Relaxed structures: amorphous Si58Mg27B15 oxide

A learned potential made each cell by melting and quenching, and DFT then relaxed it at 0 K.

A cell of the glass, with its volume free (B6Mg10O63Si22), relaxed in r2SCAN+rVV10:
101
Lattice="10.9873 0 0 0 10.9873 0 0 0 10.9873" pbc="T T T"
O 10.426 3.757 0.079
O 3.385 3.404 0.334
O 3.595 10.329 0.272
O 4.04 6.395 0.429
O 2.103 8.267 0.689
Si 2.47 6.667 0.777
O 10.108 7.374 0.807
Si 4.994 10.93 0.819
O 10.313 10.181 1.072
O 4.645 1.433 1.378
O 1.915 1.575 1.546
Si 3.287 2.328 1.544
Si 9.902 3.628 1.685
Si 9.959 8.638 1.701
O 8.792 4.798 1.837
O 9.595 2.107 1.948
Mg 5.268 6.147 1.874
Mg 0.15 0.949 2.002
O 5.539 10.126 2.091
O 7.175 6.976 2.281
O 2.12 6.308 2.357
O 8.496 8.967 2.354
O 0.138 4.228 2.593
O 6.301 4.639 2.565
O 3.64 3.295 2.841
Si 7.671 5.459 2.779
B 7.476 8.237 2.894
O 10.951 8.525 2.981
O 4.394 7.086 3.323
B 0.862 3.577 3.513
Mg 4.75 8.955 3.52
O 1.076 10.853 3.53
Si 2.821 7.05 3.617
O 2.498 8.694 3.634
Mg 6.545 10.739 3.725
O 0.675 2.238 3.759
Mg 5.552 3.417 3.866
B 3.168 4.024 3.949
O 6.756 8.762 3.893
Si 0.994 9.27 3.904
O 1.848 4.185 4.218
O 8.142 5.643 4.307
Si 1.628 1.123 4.448
O 3.227 1.254 4.445
O 5.668 1.499 4.43
B 4.509 0.717 4.597
O 4.123 4.565 4.681
O 4.752 10.399 4.768
O 2.346 6.672 5.11
O 0.475 9.195 5.404
O 6.513 3.915 5.532
Si 7.448 5.238 5.741
O 1.096 1.005 5.936
O 6.362 6.288 6.322
O 8.483 2.24 6.377
Mg 6.506 2.082 6.518
Mg 4.79 4.693 6.484
O 8.707 4.906 6.738
Si 2.636 6.983 6.668
O 3.898 8.113 6.846
O 4.474 2.664 6.872
Si 0.232 8.905 6.964
O 2.999 10.573 7.148
Si 1.633 0.462 7.341
O 1.344 7.748 7.301
O 9.7 8.489 7.29
Si 8.654 3.406 7.405
O 3.238 5.735 7.454
Mg 5.98 7.765 7.48
O 0.532 10.323 7.767
O 6.762 0.751 7.942
Si 3.71 9.354 7.9
O 2.106 1.785 8.161
Si 3.679 2.304 8.204
O 7.151 3.567 8.265
O 5.254 9.666 8.306
O 9.795 3.191 8.574
O 7.617 7.625 8.836
Si 9.273 7.976 8.811
Si 5.744 0.186 8.968
O 5.549 6.538 9.021
O 4.391 1.133 9.089
O 3.824 3.715 9.097
O 10.091 6.693 9.116
O 2.96 8.81 9.226
Mg 3.596 5.869 9.42
B 6.859 6.512 9.356
O 9.542 9.388 9.679
Si 7.075 3.887 9.855
Si 9.659 2.631 10.084
O 7.454 5.479 10.059
O 10.151 1.075 10.214
O 1.109 10.317 10.294
B 4.327 3.522 10.386
Si 10.477 10.468 10.426
O 8.108 2.853 10.554
O 5.657 3.629 10.597
O 1.727 5.892 10.581
Si 2.423 9.448 10.64
O 6.058 10.91 10.556
Mg 10.755 5.925 10.665

A cell of the glass, with its volume free (B6Mg10O63Si22), relaxed in r2SCAN+rVV10:
101
Lattice="11.0756 0 0 0 11.0756 0 0 0 11.0756" pbc="T T T"
O 4.448 4.911 0.216
O 5.83 8.069 0.222
O 3.17 8.594 0.25
B 7.369 5.76 0.405
Si 7.407 8.368 0.404
Si 0.824 5.113 0.482
Mg 4.195 6.998 0.607
O 0.348 8.792 0.579
O 8.074 6.901 0.668
O 5.55 2.632 0.969
O 0.765 1.597 1.12
Si 2.058 2.566 1.148
O 0.185 6.307 1.294
Si 5.394 4.205 1.379
O 6.781 5.035 1.402
O 5.5 11.054 1.366
O 1.445 4.006 1.57
O 7.427 9.521 1.602
O 10.03 0.033 1.761
Si 4.855 1.467 1.866
O 3.25 1.718 1.879
Si 0.095 7.838 1.908
B 6.732 10.639 1.964
Si 10.713 1.363 2.322
O 9.659 2.618 2.359
O 3.647 7.136 2.462
B 2.79 8.203 2.659
O 9.875 8.239 2.669
O 4.73 4.354 2.833
O 1.457 8.053 2.759
O 7.336 0.297 2.926
O 3.306 9.468 2.989
Mg 9.144 9.918 3.231
O 5.357 1.6 3.391
O 8.722 4.84 3.435
Si 8.887 3.232 3.651
O 7.308 6.785 3.689
B 6.757 1.288 3.807
O 0.424 1.36 3.759
O 7.365 2.622 3.771
Mg 3.714 5.791 3.813
O 5.576 8.844 4.024
B 7.786 5.57 4.084
O 1.864 5.477 4.227
Si 4.103 9.448 4.388
Mg 5.455 3.471 4.459
Si 6.867 8.069 4.603
O 9.476 0.187 4.769
O 8.036 9.095 4.778
O 9.729 2.844 4.977
O 4.192 10.912 5.041
Si 10.496 1.382 5.085
B 1.756 4.611 5.129
O 6.666 0.779 5.193
O 7.223 4.973 5.223
O 4.72 5.176 5.439
O 3.366 8.412 5.38
Si 5.138 0.873 5.856
O 4.633 2.396 5.899
O 1.798 3.717 6
O 6.341 7.34 6.033
Mg 8.133 10.599 5.993
Si 6.052 5.705 6.13
O 11.062 1.216 6.566
O 1.373 8.014 6.991
Si 2.987 8.328 6.986
Mg 3.262 3.172 7.159
O 5.372 0.327 7.348
O 3.256 9.832 7.633
O 6.407 5.36 7.684
O 3.959 7.265 7.657
O 8.133 9.806 7.703
Si 0.466 1.846 7.995
O 2.093 1.845 7.979
Mg 5.746 7.805 7.997
O 10.97 3.373 8.068
O 0.322 5.964 8.287
Si 0.529 7.567 8.298
Si 4.544 10.502 8.41
O 9.012 4.976 8.48
O 10.154 8.269 8.508
O 7.672 7.328 8.558
O 3.752 4.202 8.72
Si 7.625 5.695 8.726
Si 8.614 8.728 8.725
Si 10.58 4.692 8.847
O 5.484 9.358 9.025
O 0.006 1.06 9.317
O 1.486 7.994 9.506
Mg 2.361 0.979 9.646
O 4.135 0.246 9.74
Si 3.282 4.339 10.186
O 7.117 5.319 10.206
O 8.304 9.087 10.308
O 10.815 4.537 10.471
O 1.641 10.545 10.53
O 2.157 5.456 10.645
O 2.683 2.836 10.723
Si 1.714 8.977 10.757
Mg 4.735 9.746 10.89
Mg 10.896 -0.001 10.977

A cell of the glass, with its volume free (B6Mg10O63Si22), relaxed in r2SCAN+rVV10:
101
Lattice="10.7759 0 0 0 10.7759 0 0 0 10.7759" pbc="T T T"
B 2.123 1.842 0.107
Si 5.439 4.709 0.196
O 8.438 0.385 0.288
Si 4.475 0.69 0.373
O 3.701 10.076 0.495
O 3.428 1.911 0.599
O 6.902 4.994 0.882
O 2.959 7.594 0.892
Si 1.682 6.578 1.015
O 0.316 7.494 1.007
O 1.23 2.321 1.073
O 4.14 4.612 1.073
O 8.353 7.215 1.359
O 5.593 0.816 1.52
Si 8.861 0.103 1.821
Si 9.764 7.886 1.819
O 9.659 9.482 1.827
Si 7.35 6.053 1.992
Mg 3.633 8.966 2.102
Mg 2.513 3.722 2.246
O 9.864 1.258 2.305
O 1.938 5.628 2.271
Si 0.64 1.622 2.447
O 1.496 0.186 2.624
Mg 4.068 5.884 2.59
O 5.986 6.578 2.65
O 5.437 9.224 2.789
Si 5.998 10.724 2.845
O 7.62 0.034 2.867
O 8.294 5.419 3.186
O 10.063 7.399 3.338
O 3.943 4.139 3.507
B 1.267 9.995 3.548
O 1.002 2.681 3.567
O 2.232 8.98 3.644
O 6.535 3.103 3.868
O 3.913 7.219 4.123
O 5.281 0.513 4.187
Si 9.108 6.4 4.161
Mg 5.843 7.794 4.158
Si 5.132 3.733 4.437
O 0.205 9.947 4.359
B 7.508 2.539 4.694
O 8.793 2.697 4.725
Si 2.589 7.782 4.78
O 7.993 7.392 4.865
O 10.099 5.559 5.134
O 1.364 6.8 5.098
B 0.69 5.627 5.239
Mg 10.627 2.908 5.262
O 5.601 5.061 5.298
O 4.534 2.628 5.491
Si 5.368 1.248 5.628
O 1.309 4.43 5.555
O 6.976 1.651 5.75
O 8.822 9.873 5.808
Si 10.413 10.288 5.831
O 6.294 8.87 5.923
Si 7.872 8.553 6.043
O 10.576 1.054 6.139
O 2.905 8.495 6.247
Si 5.115 5.139 6.834
O 4.739 0.457 6.875
Mg 8.69 1.577 6.886
O 3.501 5.123 6.914
O 0.448 9.327 6.885
Si 2.113 4.293 7.017
Mg 4.773 9.291 7.172
O 9.714 3.212 7.291
O 8.512 7.876 7.34
O 5.764 6.491 7.418
O 2.134 2.766 7.469
Si 1.861 8.905 7.51
O 5.642 3.857 7.633
O 1.129 5.276 7.849
Mg 3.226 1.177 8.163
O 2.777 9.963 8.286
O 6.935 1.8 8.45
O 9.487 0.709 8.586
Mg 0.292 2.118 8.566
B 9.384 3.737 8.551
O 1.673 7.717 8.632
O 8.03 4.187 8.713
Si 6.66 3.386 8.779
Si 8.783 7.663 8.918
O 4.903 8.353 8.915
B 6.313 0.718 9.024
Si 0.821 6.301 9.023
Si 5.817 7.03 8.969
O 10.021 6.644 9.081
O 7.058 10.355 9.058
O 10.243 3.617 9.544
O 7.342 7.207 9.478
O 5.039 0.816 9.583
O 9.234 9.041 9.643
Si 8.649 10.556 9.568
O 1.831 1.417 9.665
O 5.147 5.904 9.888
Mg 3.276 8.696 9.963
O 5.806 3.36 10.141
O 1.517 5.788 10.371

A cell of the glass, with its volume free (B6Mg11O64Si22), relaxed in r2SCAN+rVV10:
103
Lattice="11.0074 0 0 0 11.0074 0 0 0 11.0074" pbc="T T T"
O 10.264 10.871 0.066
O 5.383 7.236 0.233
O 1.423 5.291 0.398
B 2.728 5.605 0.377
Mg 0.674 9.571 0.462
O 7.895 10.485 0.487
O 10.152 2.425 0.647
O 9.811 5.587 0.62
O 2.178 10.849 0.606
Si 4.839 1.716 0.68
Si 8.222 5.605 0.827
Mg 0.336 6.877 0.803
Mg 0.031 4.094 0.86
B 9.217 10.336 0.979
O 9.605 8.924 1.232
O 3.213 6.478 1.321
B 3.14 10.711 1.535
O 4.388 0.334 1.552
O 7.823 7.003 1.573
O 7.719 4.319 1.711
Si 4.773 6.828 1.661
O 5.514 2.746 1.776
O 1.076 8.317 1.912
O 5.366 5.396 2.22
O 9.337 0.101 2.269
Si 6.244 4.061 2.331
Si 8.865 7.973 2.362
Mg 10.255 1.94 2.537
O 0.668 3.333 2.534
O 3.056 9.87 2.676
O 4.972 7.959 2.758
B 1.82 3.773 3.053
O 2.882 2.888 3.211
Si 1.842 8.821 3.188
O 6.832 0.309 3.393
O 2.02 5.095 3.396
O 9.739 7.137 3.393
O 8.024 9.011 3.357
Mg 5.036 10.29 3.362
Si 8.277 10.643 3.449
O 9.348 2.569 4.031
O 6.484 3.782 3.968
O 0.925 9.867 4.066
O 2.395 7.629 4.151
O 4.472 1.068 4.368
Si 3.237 2.049 4.54
Mg 6.293 1.73 4.606
Mg 5.15 7.397 4.581
Si 2.212 6.077 4.665
O 6.896 6.452 4.823
O 9.088 10.996 4.773
O 1.861 1.26 4.97
Mg 8.661 7.539 5.007
O 5.229 9.274 5.129
Si 6.94 4.889 5.172
O 3.808 5.838 5.27
Si 1.304 10.78 5.331
Si 9.143 2.962 5.523
O 8.477 4.504 5.592
O 3.579 3.163 5.688
O 1.173 5.745 5.791
O 9.711 9.104 5.993
B 9.631 10.56 6.009
O 7.829 2.12 6.108
O 2.398 9.999 6.218
O 11.005 0.128 6.25
O 6.489 0.337 6.269
Si 4.189 4.534 6.254
O 5.818 4.501 6.29
Mg 10.479 5.179 6.337
O 10.403 3.136 6.542
Si 5.729 9.893 6.512
B 7.752 0.811 6.563
O 9.465 6.766 6.738
O 8.789 0.121 7.077
O 6.865 8.87 7.107
Si 10.041 8.16 7.296
Mg 0.512 1.694 7.459
O 4.565 10.232 7.582
O 3.583 4.699 7.729
O 0.589 8.079 7.666
Si 2.969 10.498 7.662
O 2.428 0.969 8.004
O 9.214 8.85 8.508
Si 7.609 9.09 8.555
O 2.732 6.973 8.684
O 5.323 6.268 8.806
Si 3.781 5.773 8.921
Si 1.622 8.119 8.914
O 2.387 9.562 8.867
O 7.039 10.515 9.043
O 0.3 1.64 9.419
O 7.145 7.975 9.576
O 8.581 1.432 9.816
Mg 2.233 1.216 10.013
Si 6.29 6.726 10.025
Si 7.374 0.446 10.312
O 0.83 8.028 10.292
Si 10.082 1.394 10.437
O 3.551 5.134 10.375
O 7.312 5.548 10.477
O 6.073 1.267 10.732
O 3.589 2.215 10.881

A cell of the glass, with its volume free (B4Mg10O60Si22), relaxed in r2SCAN+rVV10:
96
Lattice="10.7626 0 0 0 10.7626 0 0 0 10.7626" pbc="T T T"
Si 0.132 10.556 0.076
O 1.861 6.394 0.333
O 8.614 3.193 0.635
Si 1.691 4.791 0.711
Si 9.294 4.765 0.667
O 4.137 7.704 0.685
O 1.406 0.289 1.006
O 0.121 4.52 0.998
O 9.947 9.614 1.012
B 2.679 10.515 1.005
Si 5.627 8.192 1.183
O 4.702 1.513 1.28
O 5.812 9.789 1.371
O 2.816 4.231 1.667
O 8.475 5.539 1.728
O 7.263 1.188 1.773
Si 5.771 0.506 1.974
Si 7.704 2.743 1.966
Mg 4.478 3.335 2.094
O 3.216 10.014 2.133
O 6.441 3.7 2.179
O 5.948 7.394 2.536
Si 10.23 9.024 2.486
Mg 6.865 5.619 2.773
O 9.507 7.62 2.842
O 1.024 8.763 2.762
O 8.733 2.784 3.249
Si 2.382 9.408 3.413
O 5.498 0.352 3.576
O 9.574 10.051 3.59
O 5.124 5.267 3.902
Mg 4.715 7.203 4.143
O 4.588 2.694 4.223
Si 9.353 6.847 4.237
O 3.226 8.364 4.222
O 1.878 10.716 4.23
O 0.261 1.969 4.445
O 8.038 5.968 4.431
Si 9.537 2.551 4.602
Si 5.034 1.216 4.843
O 10.709 6.061 4.769
Si 4.669 4.184 4.985
Si 9.445 9.702 5.16
Si 1.007 0.768 5.278
O 3.104 4.497 5.364
O 9.458 8.072 5.436
O 9.525 3.921 5.487
O 8.836 1.602 5.675
O 3.963 0.512 5.765
O 6.326 1.429 5.817
O 7.957 10.007 5.753
O 10.676 10.442 5.917
Si 10.565 5.038 6
Mg 7.388 4.959 6.084
O 5.653 4.068 6.242
O 4.903 7.246 6.165
Si 7.669 0.738 6.306
O 1.842 1.481 6.47
B 2.493 4.344 6.548
O 1.146 4.528 6.661
O 7.168 6.717 6.862
B 5.975 7.285 7.006
Si 3.212 0.86 7.265
O 9.709 5.652 7.31
Mg 8.851 7.521 7.316
Mg 3.818 8.235 7.466
O 3.006 9.972 7.646
O 3.19 4.04 7.672
O 7.798 0.707 7.916
O 7.646 4.097 7.946
O 4.509 1.524 8.004
Mg 5.809 3.12 8.061
O 5.706 8.057 8.175
Si 9.096 4.537 8.479
O 9.98 3.207 8.635
O 8.327 8.582 8.738
B 6.847 0.591 8.945
O 2.209 0.992 8.856
Si 3.403 4.352 9.25
O 2.793 8.256 9.229
Si 2.359 10.023 9.212
Mg 0.818 2.306 9.269
Si 6.848 8.634 9.268
O 3.733 5.938 9.391
O 6.301 10.195 9.364
O 6.654 1.754 9.607
Mg 8.66 2.083 9.712
O 0.816 9.673 9.653
O 4.628 3.492 9.76
O 9.145 5.332 9.888
Mg 4.559 1.49 10.048
O 1.944 3.984 9.97
O 10.221 1.096 10.222
Si 3.12 7.117 10.356
O 3.348 10.376 10.545
O 6.597 7.873 10.669

A cell of the glass, with its volume free (B6Mg10O63Si22), relaxed in r2SCAN+rVV10:
101
Lattice="10.9366 0 0 0 10.9366 0 0 0 10.9366" pbc="T T T"
Mg 7.661 7.625 0.154
B 4.93 4.334 0.254
O 0.432 8.163 0.272
O 0.089 1.562 0.566
O 8.488 2.402 0.963
O 4.725 10.15 1.144
O 4.816 5.243 1.323
O 1.529 6.063 1.329
O 8.974 8.575 1.326
Si 10.549 8.815 1.505
Mg 2.81 4.678 1.659
O 7.134 6.652 1.816
O 0.175 10.275 1.861
Si 0.272 0.934 2.065
O 4.722 7.654 2.07
Si 5.63 6.335 2.235
O 1.025 3.729 2.437
Si 4.646 9.223 2.437
Si 8.457 1.914 2.543
O 7.516 0.616 2.655
O 1.652 1.421 2.746
B 1.941 2.79 2.776
O 10.817 7.879 2.847
O 3.225 3.263 2.93
Mg 0.357 5.466 2.936
O 9.953 1.464 2.953
Mg 8.671 7.279 3
O 3.209 9.431 3.126
O 9.37 5.399 3.279
O 5.879 9.61 3.422
O 7.936 3.134 3.464
O 5.449 5.727 3.73
Si 6.408 0.191 3.772
O 5.272 1.259 3.883
B 0.654 7.865 4.014
Mg 4.392 2.818 4.328
Si 8.667 4.357 4.276
O 0.903 6.638 4.483
O 1.16 9.007 4.593
Si 2.749 9.33 4.662
O 8.779 7.825 4.826
O 7.163 0.028 5.229
O 7.522 5.073 5.195
Si 5.955 5.446 5.244
O 9.711 3.677 5.3
O 3.6 8.15 5.41
O 3.076 10.699 5.402
O 1.285 4.321 5.728
O 5.097 4.177 5.808
O 3.272 2.378 5.866
B 8.876 7.803 6.112
O 5.689 6.735 6.174
Si 0.034 3.513 6.283
Si 3.514 0.917 6.412
Mg 0.694 6.172 6.355
Si 4.756 7.997 6.55
O 0.455 1.96 6.554
Si 6.377 10.723 6.607
Mg 2.991 4.2 6.716
O 5.613 9.34 6.68
O 5.175 0.932 6.785
B 10.504 1.035 7.032
O 9.93 7.104 6.95
O 8.11 8.393 7.127
O 9.248 1.552 7.208
O 10.929 10.703 7.292
Mg 5.538 2.908 7.354
O 2.276 5.982 7.497
O 10.609 4.367 7.678
O 7.45 0.1 7.805
O 2.782 0.568 7.79
B 8.046 1.432 7.826
O 1.421 8.431 7.886
O 4.066 7.797 7.992
O 7.24 2.465 8.175
O 3.926 3.381 8.327
Si 9.101 7.751 8.299
Si 2.571 7.31 8.352
Si 0.466 9.652 8.432
O 9.972 9.021 8.948
Si 0.108 4.349 9.247
Si 2.805 0.166 9.345
O 1.521 3.57 9.339
O 8.445 6.955 9.468
Si 3.033 3.084 9.621
O 4.05 10.125 9.641
O 1.338 10.417 9.581
Mg 7.837 10.419 9.687
O 8.935 1.059 9.821
O 0.236 5.829 9.894
O 2.486 7.107 9.961
O 9.937 3.499 10.055
O 2.985 1.555 10.163
Mg 7.007 2.342 10.222
O 6.219 0.616 10.338
O 6.528 9.071 10.364
O 5.996 3.876 10.624
Si 5.378 10.214 10.607
Si 9.694 2.086 10.786
O 3.58 3.973 10.888
Si 1.18 6.767 10.875
